Relaxed structures from a DFT study of Te on Ir's site at the intrinsic stacking fault on (111) in Ir (Fm-3m)

They can include metastable forms and reference structures, such as a clean host or a free molecule. Learned potentials proposed many of the starting structures, and made any amorphous part.

A guest at one site (Ir131Te), relaxed in r2SCAN:
132
Lattice="8.1569 -4.7094 0 0 9.4187 0 0 0 24.4309" pbc="T T T"
Ir 5.437 -3.138 2.207
Ir 1.359 -0.785 2.21
Ir 4.081 -0.786 2.212
Ir 6.795 -0.785 2.207
Ir 0 1.57 2.21
Ir 2.719 1.57 2.21
Ir 5.439 1.571 2.207
Ir 1.359 3.927 2.212
Ir 4.081 3.925 2.207
Ir 6.795 3.923 2.212
Ir 0.001 6.277 2.207
Ir 2.718 6.277 2.207
Ir 6.799 -3.925 4.423
Ir 2.719 -1.568 4.423
Ir 5.44 -1.571 4.431
Ir 1.359 0.785 4.429
Ir 4.077 0.784 4.423
Ir 6.797 0.785 4.423
Ir 0.002 3.139 4.423
Ir 2.717 3.139 4.423
Ir 5.436 3.138 4.431
Ir 1.359 5.497 4.431
Ir 4.078 5.494 4.423
Ir 0 7.851 4.423
Ir 6.783 -2.346 6.628
Ir -0.001 0 6.648
Ir 2.72 0 6.648
Ir 5.435 0.004 6.648
Ir 8.155 -0.004 6.648
Ir 1.359 2.355 6.648
Ir 4.093 2.363 6.628
Ir 6.802 2.355 6.648
Ir 2.721 4.705 6.648
Ir 5.44 4.713 6.648
Ir 1.359 7.047 6.628
Ir 4.074 7.064 6.648
Ir 8.136 -3.127 8.84
Ir 2.74 1.582 8.84
Ir 1.359 8.61 8.84
Ir 5.434 -3.136 8.856
Ir 4.07 -0.78 8.869
Ir 6.792 -0.784 8.856
Ir 5.442 1.574 8.856
Ir 1.359 3.915 8.869
Ir 4.084 3.926 8.856
Ir 6.805 3.929 8.869
Ir 0.002 6.274 8.856
Ir 2.717 6.274 8.856
Ir 5.446 -1.575 11.086
Ir 8.137 -1.522 11.084
Te 1.359 0.785 11.132
Ir 4.13 0.778 11.084
Ir 6.797 0.785 11.085
Ir 5.43 3.135 11.086
Ir 8.125 3.098 11.084
Ir 2.739 3.187 11.084
Ir 1.359 5.504 11.086
Ir 4.078 5.494 11.085
Ir 6.746 5.488 11.084
Ir 2.75 7.808 11.084
Ir 4.068 -0.779 13.341
Ir 6.797 -0.778 13.349
Ir 5.444 1.567 13.349
Ir 8.152 1.566 13.349
Ir 1.359 3.913 13.341
Ir 4.079 3.931 13.349
Ir 6.807 3.93 13.341
Ir 2.724 6.275 13.349
Ir 5.432 6.277 13.349
Ir 8.112 -3.113 13.36
Ir 2.764 1.596 13.36
Ir 1.359 8.582 13.36
Ir 2.725 -1.568 15.565
Ir 5.441 -1.571 15.565
Ir 1.359 0.785 15.557
Ir 4.08 0.779 15.565
Ir 6.797 0.785 15.563
Ir 0.004 3.144 15.565
Ir 2.714 3.144 15.565
Ir 5.435 3.138 15.565
Ir 8.151 3.141 15.565
Ir 1.359 5.498 15.565
Ir 4.078 5.494 15.563
Ir 6.796 5.488 15.565
Ir 4.078 -2.355 17.773
Ir 6.796 -2.354 17.773
Ir 0 0 17.769
Ir 2.719 0 17.769
Ir 5.438 0 17.773
Ir 1.359 2.354 17.769
Ir 4.08 2.356 17.773
Ir 6.798 2.355 17.773
Ir 0 4.709 17.773
Ir 2.719 4.709 17.773
Ir 5.438 4.71 17.773
Ir 1.359 7.062 17.773
Ir 5.438 -3.139 19.993
Ir 1.359 -0.785 19.991
Ir 4.078 -0.785 19.993
Ir 6.797 -0.785 19.993
Ir 0 1.57 19.991
Ir 2.719 1.57 19.991
Ir 5.438 1.57 19.993
Ir 1.359 3.924 19.993
Ir 4.078 3.924 19.993
Ir 6.797 3.924 19.993
Ir 0 6.279 19.993
Ir 2.719 6.279 19.993
Ir 6.797 -3.925 22.208
Ir 2.719 -1.57 22.208
Ir 5.437 -1.569 22.21
Ir 1.359 0.785 22.207
Ir 4.078 0.785 22.208
Ir 6.797 0.785 22.207
Ir 0 3.14 22.208
Ir 2.719 3.14 22.208
Ir 5.439 3.14 22.21
Ir 1.359 5.493 22.21
Ir 4.078 5.494 22.207
Ir 0 7.849 22.208
Ir 4.078 -2.354 24.425
Ir 6.798 -2.355 24.424
Ir 0.001 0.001 24.422
Ir 2.718 0.001 24.422
Ir 5.437 0 24.425
Ir 1.359 2.353 24.422
Ir 4.078 2.354 24.424
Ir 6.798 2.355 24.425
Ir 0 4.709 24.425
Ir 2.719 4.709 24.425
Ir 5.438 4.709 24.425
Ir 1.359 7.064 24.424

A guest at one site (Ir131Te), relaxed in r2SCAN:
132
Lattice="8.1569 -4.7094 0 0 9.4187 0 0 0 24.4309" pbc="T T T"
Ir 5.438 -3.14 2.206
Ir 1.359 -0.785 2.203
Ir 4.079 -0.785 2.203
Ir 6.799 -0.786 2.212
Ir 0 1.569 2.203
Ir 2.719 1.57 2.207
Ir 5.438 1.569 2.203
Ir 1.36 3.925 2.203
Ir 4.078 3.925 2.203
Ir 6.795 3.923 2.212
Ir 0 6.279 2.206
Ir 2.719 6.281 2.212
Ir 6.799 -3.922 4.427
Ir 5.434 -1.57 4.427
Ir 8.147 -1.564 4.407
Ir 1.358 0.784 4.42
Ir 4.08 0.784 4.42
Ir 6.795 0.788 4.427
Ir 2.719 3.141 4.42
Ir 5.448 3.145 4.407
Ir 1.358 5.491 4.427
Ir 4.08 5.491 4.427
Ir 0.003 7.849 4.427
Ir 2.719 7.837 4.407
Ir 6.79 -2.352 6.646
Ir 2.719 -0.029 6.613
Ir 8.151 0.005 6.646
Ir 1.334 2.369 6.613
Ir 4.103 2.369 6.613
Ir 6.804 2.357 6.646
Ir 5.444 4.714 6.646
Ir 1.358 7.057 6.646
Ir 4.079 7.057 6.646
Ir 0.005 0.003 6.656
Ir 5.433 0.003 6.656
Ir 2.719 4.704 6.656
Ir 5.438 -3.14 8.87
Ir 8.12 -3.137 8.871
Ir 4.094 -0.818 8.871
Ir 6.799 -0.786 8.872
Te 2.719 1.57 8.902
Ir 5.475 1.573 8.871
Ir 6.796 3.924 8.872
Ir 1.339 3.955 8.871
Ir 4.099 3.955 8.871
Ir 0 6.279 8.87
Ir 2.719 6.28 8.872
Ir 1.343 8.601 8.871
Ir 2.719 -1.557 11.096
Ir 5.44 -1.576 11.096
Ir 1.32 0.762 11.129
Ir 4.118 0.762 11.129
Ir 6.804 0.786 11.096
Ir 0.011 3.133 11.096
Ir 5.427 3.133 11.096
Ir 8.155 3.133 11.096
Ir 2.719 3.185 11.129
Ir 1.355 5.499 11.096
Ir 4.083 5.499 11.096
Ir 6.791 5.496 11.096
Ir 5.438 -3.14 13.341
Ir 6.795 -0.783 13.347
Ir 2.719 1.57 13.34
Ir 6.8 3.926 13.347
Ir 0 6.279 13.341
Ir 2.719 6.276 13.347
Ir 8.152 -3.136 13.352
Ir 4.078 -0.791 13.352
Ir 5.443 1.573 13.352
Ir 1.354 3.927 13.352
Ir 4.084 3.927 13.352
Ir 1.36 8.628 13.352
Ir 6.798 -3.922 15.556
Ir 5.436 -1.57 15.556
Ir 8.156 -1.569 15.564
Ir 1.361 0.786 15.557
Ir 4.077 0.786 15.557
Ir 6.796 0.787 15.556
Ir 2.719 3.138 15.557
Ir 5.439 3.14 15.564
Ir 1.358 5.492 15.556
Ir 4.08 5.492 15.556
Ir 0.002 7.849 15.556
Ir 2.719 7.847 15.564
Ir 4.079 -2.354 17.768
Ir 6.798 -2.356 17.768
Ir -0.001 0 17.767
Ir 2.719 0 17.769
Ir 5.438 0 17.767
Ir 1.36 2.355 17.769
Ir 4.078 2.355 17.769
Ir 6.797 2.354 17.768
Ir 0.001 4.71 17.768
Ir 2.719 4.71 17.767
Ir 5.437 4.71 17.768
Ir 1.359 7.065 17.768
Ir 5.438 -3.14 19.986
Ir 1.36 -0.785 19.989
Ir 4.078 -0.785 19.989
Ir 6.797 -0.785 19.989
Ir 0 1.57 19.989
Ir 2.719 1.57 19.988
Ir 5.438 1.57 19.989
Ir 1.359 3.924 19.989
Ir 4.079 3.924 19.989
Ir 6.798 3.925 19.989
Ir 0 6.279 19.986
Ir 2.719 6.279 19.989
Ir 6.798 -3.924 22.205
Ir 2.719 -1.57 22.205
Ir 5.437 -1.569 22.205
Ir 1.36 0.785 22.202
Ir 4.078 0.785 22.202
Ir 6.797 0.785 22.205
Ir 0 3.14 22.205
Ir 2.719 3.139 22.202
Ir 5.438 3.14 22.205
Ir 1.359 5.493 22.205
Ir 4.078 5.493 22.205
Ir 0.001 7.849 22.205
Ir 6.796 -2.354 24.42
Ir 0 0 24.423
Ir 2.719 0.001 24.42
Ir 5.438 0 24.423
Ir 8.156 0 24.42
Ir 1.36 2.354 24.42
Ir 4.078 2.354 24.42
Ir 6.798 2.355 24.42
Ir 2.719 4.71 24.423
Ir 5.439 4.71 24.42
Ir 1.36 7.063 24.42
Ir 4.078 7.063 24.42

A guest at one site (Ir131Te), relaxed in r2SCAN:
132
Lattice="8.1569 -4.7094 0 0 9.4187 0 0 0 24.4309" pbc="T T T"
Ir 5.427 -3.133 2.188
Ir 1.361 -0.786 2.199
Ir 4.077 -0.781 2.208
Ir 6.795 -0.788 2.208
Ir 0 1.572 2.199
Ir 2.73 1.576 2.188
Ir 5.442 1.569 2.208
Ir 1.362 3.921 2.208
Ir 4.08 3.928 2.208
Ir 6.796 3.924 2.199
Ir 0 6.267 2.188
Ir 2.715 6.279 2.208
Ir 6.773 -3.911 4.387
Ir 2.716 -1.568 4.431
Ir 5.433 -1.566 4.425
Ir 1.383 0.799 4.387
Ir 4.084 0.787 4.425
Ir 6.797 0.779 4.425
Ir 0 3.136 4.431
Ir 2.724 3.143 4.425
Ir 5.441 3.141 4.431
Ir 1.36 5.488 4.425
Ir 4.073 5.497 4.425
Ir 0 7.821 4.387
Ir 4.078 -2.355 6.66
Ir 6.778 -2.322 6.659
Te 0 0 6.653
Ir 2.757 0 6.659
Ir 5.438 0 6.659
Ir 6.778 2.322 6.659
Ir 1.379 2.388 6.659
Ir 4.079 2.355 6.66
Ir 0 4.709 6.66
Ir 2.719 4.709 6.659
Ir 5.4 4.709 6.659
Ir 1.378 7.031 6.659
Ir 5.442 -3.142 8.877
Ir 1.38 -0.796 8.92
Ir 4.085 -0.788 8.884
Ir 6.797 -0.778 8.884
Ir 0 1.593 8.92
Ir 2.715 1.567 8.877
Ir 5.432 1.566 8.884
Ir 1.36 3.932 8.884
Ir 4.072 3.921 8.884
Ir 6.777 3.913 8.92
Ir 0 6.284 8.877
Ir 2.725 6.275 8.884
Ir 6.795 -3.923 11.106
Ir 2.729 -1.575 11.116
Ir 5.442 -1.569 11.094
Ir 1.362 0.786 11.106
Ir 4.077 0.781 11.094
Ir 6.795 0.788 11.094
Ir 2.715 3.14 11.094
Ir 5.428 3.134 11.116
Ir 0 3.151 11.116
Ir 1.362 5.498 11.094
Ir 4.08 5.49 11.094
Ir 0 7.847 11.106
Ir 5.437 -3.139 13.344
Ir 1.362 -0.786 13.343
Ir 4.077 -0.786 13.342
Ir 6.799 -0.785 13.342
Ir 0 1.572 13.343
Ir 2.72 1.57 13.344
Ir 5.438 1.571 13.342
Ir 1.358 3.924 13.342
Ir 4.08 3.924 13.342
Ir 6.795 3.923 13.343
Ir 0 6.278 13.344
Ir 2.719 6.281 13.342
Ir 6.797 -3.924 15.552
Ir 2.72 -1.571 15.555
Ir 5.439 -1.569 15.551
Ir 1.36 0.785 15.552
Ir 4.078 0.784 15.551
Ir 6.796 0.786 15.551
Ir 0 3.141 15.555
Ir 2.718 3.14 15.551
Ir 5.437 3.139 15.555
Ir 1.36 5.495 15.551
Ir 4.079 5.493 15.551
Ir 0 7.849 15.552
Ir 4.078 -2.354 17.766
Ir 6.798 -2.355 17.765
Ir 0 0 17.762
Ir 2.718 0 17.765
Ir 5.438 0 17.762
Ir 1.359 2.354 17.765
Ir 4.079 2.355 17.766
Ir 6.798 2.355 17.765
Ir 0 4.709 17.766
Ir 2.719 4.709 17.762
Ir 5.439 4.709 17.765
Ir 1.359 7.065 17.765
Ir 5.438 -3.14 19.984
Ir 1.359 -0.785 19.982
Ir 4.079 -0.785 19.985
Ir 6.797 -0.785 19.985
Ir 0 1.569 19.982
Ir 2.719 1.57 19.984
Ir 5.438 1.569 19.985
Ir 1.36 3.925 19.985
Ir 4.078 3.925 19.985
Ir 6.798 3.925 19.982
Ir 0 6.279 19.984
Ir 2.719 6.279 19.985
Ir 6.798 -3.925 22.2
Ir 2.719 -1.57 22.203
Ir 5.436 -1.569 22.2
Ir 1.359 0.785 22.2
Ir 4.08 0.786 22.2
Ir 6.798 0.783 22.2
Ir 0 3.139 22.203
Ir 2.721 3.14 22.2
Ir 5.438 3.14 22.203
Ir 1.359 5.492 22.2
Ir 4.077 5.496 22.2
Ir 0 7.85 22.2
Ir 4.08 -2.356 24.423
Ir 6.798 -2.354 24.414
Ir 0 0 24.418
Ir 2.719 -0.001 24.414
Ir 5.438 0 24.417
Ir 1.359 2.355 24.414
Ir 4.077 2.354 24.423
Ir 6.797 2.355 24.414
Ir 0 4.711 24.423
Ir 2.719 4.709 24.417
Ir 5.438 4.708 24.414
Ir 1.36 7.065 24.414

A guest at one site (Ir131Te), relaxed in r2SCAN:
132
Lattice="8.1569 -4.7094 0 0 9.4187 0 0 0 24.4309" pbc="T T T"
Ir 5.438 -3.14 2.215
Ir 8.119 -3.139 2.215
Ir 4.097 -0.818 2.215
Ir 6.798 -0.785 2.216
Te 2.719 1.57 2.218
Ir 5.475 1.57 2.215
Ir 6.797 3.924 2.216
Ir 1.34 3.957 2.215
Ir 4.097 3.957 2.215
Ir 0 6.279 2.215
Ir 2.719 6.279 2.216
Ir 1.341 8.601 2.215
Ir 2.719 -1.565 4.439
Ir 5.443 -1.574 4.445
Ir 6.804 0.782 4.445
Ir 0.004 3.137 4.439
Ir 5.434 3.137 4.439
Ir 8.151 3.135 4.445
Ir 1.358 5.501 4.445
Ir 4.08 5.501 4.445
Ir 6.791 5.492 4.445
Ir 1.336 0.771 4.482
Ir 4.102 0.771 4.482
Ir 2.719 3.167 4.482
Ir 4.081 -2.351 6.666
Ir 6.8 -2.359 6.666
Ir 2.719 -0.002 6.675
Ir 5.448 -0.006 6.687
Ir 1.358 2.356 6.675
Ir 4.08 2.356 6.675
Ir 6.795 2.351 6.666
Ir 0.004 4.709 6.666
Ir 2.719 4.722 6.687
Ir 5.434 4.709 6.666
Ir 8.146 4.703 6.687
Ir 1.357 7.068 6.666
Ir 5.438 -3.14 8.883
Ir 1.36 -0.785 8.887
Ir 4.078 -0.785 8.887
Ir 6.797 -0.785 8.877
Ir 0 1.571 8.887
Ir 2.719 1.57 8.881
Ir 5.438 1.571 8.887
Ir 1.359 3.924 8.887
Ir 4.079 3.924 8.887
Ir 6.798 3.925 8.877
Ir 0 6.279 8.883
Ir 2.719 6.279 8.877
Ir 2.719 -1.569 11.091
Ir 5.44 -1.57 11.094
Ir 1.36 0.785 11.093
Ir 4.078 0.785 11.093
Ir 6.799 0.784 11.094
Ir 0.001 3.139 11.091
Ir 2.719 3.139 11.093
Ir 5.437 3.139 11.091
Ir 8.155 3.139 11.094
Ir 1.36 5.496 11.094
Ir 4.078 5.496 11.094
Ir 6.796 5.493 11.094
Ir 5.438 -3.14 13.334
Ir 1.359 -0.785 13.335
Ir 4.079 -0.785 13.335
Ir 6.797 -0.785 13.337
Ir -0.001 1.569 13.335
Ir 2.719 1.57 13.332
Ir 5.439 1.569 13.335
Ir 1.36 3.925 13.335
Ir 4.078 3.925 13.335
Ir 6.798 3.925 13.337
Ir 0 6.279 13.334
Ir 2.719 6.278 13.337
Ir 6.798 -3.925 15.547
Ir 2.719 -1.57 15.545
Ir 5.438 -1.569 15.547
Ir 1.36 0.785 15.542
Ir 4.077 0.785 15.542
Ir 6.797 0.785 15.547
Ir 0 3.14 15.545
Ir 2.719 3.138 15.542
Ir 5.438 3.14 15.545
Ir 1.36 5.494 15.547
Ir 4.078 5.494 15.547
Ir 0 7.849 15.547
Ir 6.796 -2.353 17.756
Ir 0 0 17.759
Ir 2.719 0 17.756
Ir 5.438 0 17.759
Ir 8.155 0 17.756
Ir 1.36 2.355 17.756
Ir 4.078 2.355 17.756
Ir 6.798 2.356 17.756
Ir 2.719 4.709 17.759
Ir 5.439 4.71 17.756
Ir 1.36 7.063 17.756
Ir 4.078 7.063 17.756
Ir 5.438 -3.14 19.977
Ir 1.359 -0.785 19.974
Ir 4.079 -0.785 19.974
Ir 6.799 -0.786 19.984
Ir 0 1.569 19.974
Ir 2.719 1.57 19.979
Ir 5.438 1.569 19.974
Ir 1.36 3.925 19.974
Ir 4.078 3.925 19.974
Ir 6.796 3.924 19.984
Ir 0 6.279 19.977
Ir 2.719 6.281 19.984
Ir 6.8 -3.921 22.199
Ir 5.434 -1.57 22.199
Ir 8.146 -1.564 22.178
Ir 1.358 0.784 22.191
Ir 4.08 0.784 22.191
Ir 6.795 0.789 22.199
Ir 2.719 3.141 22.191
Ir 5.449 3.146 22.178
Ir 1.358 5.49 22.199
Ir 4.08 5.49 22.199
Ir 0.004 7.849 22.199
Ir 2.719 7.836 22.178
Ir 6.792 -2.353 24.416
Ir 0.005 0.003 24.423
Ir 2.719 -0.027 24.381
Ir 5.433 0.003 24.423
Ir 8.152 0.004 24.416
Ir 1.336 2.368 24.381
Ir 4.102 2.368 24.381
Ir 6.803 2.357 24.416
Ir 2.719 4.704 24.423
Ir 5.443 4.713 24.416
Ir 1.358 7.058 24.416
Ir 4.079 7.058 24.416

A guest at one site (Ir131Te), relaxed in r2SCAN:
132
Lattice="8.1569 -4.7094 0 0 9.4187 0 0 0 24.4309" pbc="T T T"
Ir 5.442 -3.142 2.219
Ir 4.084 -0.788 2.225
Ir 6.797 -0.779 2.225
Ir 2.715 1.567 2.219
Ir 5.433 1.566 2.225
Ir 1.36 3.931 2.225
Ir 4.073 3.922 2.225
Ir 0 6.284 2.219
Ir 2.724 6.276 2.225
Ir 1.382 -0.798 2.262
Ir 0 1.596 2.262
Ir 6.775 3.912 2.262
Ir 5.442 -1.57 4.442
Ir 4.076 0.781 4.442
Ir 6.795 0.788 4.442
Ir 2.715 3.14 4.442
Ir 1.362 5.498 4.442
Ir 4.08 5.491 4.442
Ir 6.796 -3.923 4.451
Ir 2.731 -1.576 4.463
Ir 1.361 0.786 4.451
Ir 5.426 3.133 4.463
Ir 0 3.153 4.463
Ir 0 7.847 4.451
Ir 4.076 -2.354 6.662
Ir 6.797 -2.355 6.671
Ir 0 0 6.666
Ir 2.719 0 6.671
Ir 5.438 0 6.668
Ir 1.36 2.355 6.671
Ir 4.08 2.356 6.662
Ir 6.797 2.355 6.671
Ir 0 4.707 6.662
Ir 2.719 4.709 6.668
Ir 5.438 4.709 6.671
Ir 1.359 7.064 6.671
Ir 5.437 -3.139 8.876
Ir 1.359 -0.785 8.88
Ir 4.08 -0.786 8.881
Ir 6.798 -0.783 8.881
Ir 0 1.569 8.88
Ir 2.72 1.57 8.876
Ir 5.436 1.569 8.881
Ir 1.359 3.926 8.881
Ir 4.077 3.923 8.881
Ir 6.798 3.925 8.88
Ir 0 6.278 8.876
Ir 2.721 6.279 8.881
Ir 6.799 -3.925 11.091
Ir 2.718 -1.569 11.09
Ir 5.438 -1.57 11.089
Ir 1.358 0.784 11.091
Ir 4.078 0.785 11.089
Ir 6.798 0.786 11.089
Ir 0 3.139 11.09
Ir 2.719 3.139 11.089
Ir 5.439 3.14 11.09
Ir 1.359 5.495 11.089
Ir 4.079 5.494 11.089
Ir 0 7.851 11.091
Ir 5.439 -3.14 13.331
Ir 1.358 -0.784 13.331
Ir 4.078 -0.785 13.332
Ir 6.798 -0.786 13.332
Ir 0 1.568 13.331
Ir 2.718 1.569 13.331
Ir 5.438 1.57 13.332
Ir 1.359 3.924 13.332
Ir 4.079 3.925 13.332
Ir 6.799 3.925 13.331
Ir 0 6.28 13.331
Ir 2.719 6.28 13.332
Ir 6.798 -3.925 15.541
Ir 2.72 -1.57 15.545
Ir 5.436 -1.569 15.54
Ir 1.359 0.785 15.541
Ir 4.08 0.786 15.54
Ir 6.798 0.783 15.54
Ir 0 3.141 15.545
Ir 2.721 3.14 15.54
Ir 5.437 3.139 15.545
Ir 1.359 5.493 15.54
Ir 4.077 5.495 15.54
Ir 0 7.849 15.541
Ir 6.797 -2.355 17.75
Ir 2.719 0 17.75
Ir 1.359 2.355 17.75
Ir 6.797 2.355 17.75
Ir 5.438 4.709 17.75
Ir 1.36 7.064 17.75
Ir 4.08 -2.356 17.759
Ir 0 0 17.755
Ir 5.438 0 17.753
Ir 4.076 2.354 17.759
Ir 0 4.712 17.759
Ir 2.719 4.709 17.753
Ir 5.426 -3.133 19.958
Ir 1.361 -0.786 19.97
Ir 4.076 -0.781 19.979
Ir 6.795 -0.788 19.979
Ir 0 1.572 19.97
Ir 2.731 1.576 19.958
Ir 5.442 1.57 19.979
Ir 1.362 3.921 19.979
Ir 4.08 3.928 19.979
Ir 6.796 3.923 19.97
Ir 0 6.266 19.958
Ir 2.715 6.279 19.979
Ir 6.775 -3.912 22.159
Ir 2.715 -1.567 22.203
Ir 5.433 -1.566 22.196
Ir 1.382 0.798 22.159
Ir 4.084 0.788 22.196
Ir 6.797 0.779 22.196
Ir 0 3.135 22.203
Ir 2.724 3.143 22.196
Ir 5.442 3.142 22.203
Ir 1.36 5.488 22.196
Ir 4.073 5.497 22.196
Ir 0 7.823 22.159
Ir 4.078 -2.355 24.426
Ir 6.779 -2.323 24.426
Te 0 0 24.426
Ir 2.756 0 24.426
Ir 5.438 0 24.426
Ir 6.779 2.323 24.426
Ir 1.378 2.387 24.426
Ir 4.078 2.355 24.426
Ir 0 4.709 24.426
Ir 2.719 4.709 24.426
Ir 5.401 4.709 24.426
Ir 1.378 7.032 24.426
